Relaxed surfaces of PtGa (P63/mmc)

Miller indices refer to the conventional cell with roughly a = 3.8 Å, c = 5.5 Å. A slab's termination, or an adsorbate's site, needn't be the most stable one. Unless it was free, the lattice is the bulk crystal's, which may come from another functional.

A (10-10) slab (6 Ga and 6 Pt atoms), relaxed in RPBE:
12
Lattice="3.8508 0 0 0 5.5504 0 0 0 23.113" pbc="T T F"
Ga 0 4.163 7.438
Pt 1.925 0.025 8.252
Pt 1.925 2.75 8.252
Ga 0 1.388 9.327
Ga 1.925 4.163 10.426
Pt 0 0 11.557
Pt 0 2.775 11.557
Ga 1.925 1.388 12.687
Ga 0 4.163 13.786
Pt 1.925 2.8 14.861
Pt 1.925 5.525 14.861
Ga 0 1.388 15.675

A (10-10) slab with CO added as an adsorbate (1 C, 12 Ga, 1 O and 12 Pt atoms), relaxed in RPBE with the first 14 atoms held:
26
Lattice="3.8508 5.5504 0 -3.8508 5.5504 0 0 0 23.113" pbc="T T F"
Ga 0 4.163 6.188
Ga 0 9.713 6.188
Pt -1.925 5.576 7.002
Pt 1.925 5.576 7.002
Pt -1.925 8.3 7.002
Pt 1.925 8.3 7.002
Ga 0 1.388 8.077
Ga 0 6.938 8.077
Ga -1.925 4.163 9.176
Ga 1.925 4.163 9.176
Pt 0 0 10.307
Pt 0 2.775 10.307
Pt 0 5.55 10.307
Pt 0 8.326 10.307
Ga -1.925 6.904 11.446
Ga 1.926 6.972 11.446
Ga -0.001 4.163 12.512
Ga 0.001 9.713 12.515
Pt 1.923 2.786 13.601
Pt 1.923 5.54 13.601
Pt -1.922 2.808 13.887
Pt -1.922 5.517 13.887
Ga 0.001 1.382 14.52
Ga 0.001 6.943 14.52
C -1.911 4.163 15.442
O -1.898 4.163 16.618

A (10-10) slab with CO added as an adsorbate (1 C, 12 Ga, 1 O and 12 Pt atoms), relaxed in RPBE with the first 14 atoms held:
26
Lattice="3.8508 5.5504 0 -3.8508 5.5504 0 0 0 23.113" pbc="T T F"
Ga 0 4.163 6.188
Ga 0 9.713 6.188
Pt -1.925 5.576 7.002
Pt 1.925 5.576 7.002
Pt -1.925 8.3 7.002
Pt 1.925 8.3 7.002
Ga 0 1.388 8.077
Ga 0 6.938 8.077
Ga -1.925 4.163 9.176
Ga 1.925 4.163 9.176
Pt 0 0 10.307
Pt 0 2.775 10.307
Pt 0 5.55 10.307
Pt 0 8.326 10.307
Ga 1.925 6.946 11.379
Ga -1.926 6.853 11.521
Ga -0.064 4.211 12.536
Ga 0.058 9.762 12.535
Pt 1.923 5.504 13.527
Pt 1.922 8.318 13.545
Pt 1.923 2.796 13.589
Pt -1.929 5.44 14.227
Ga -0.032 1.42 14.395
Ga 0.027 6.969 14.394
C -1.935 4.756 16.023
O -1.941 4.335 17.103
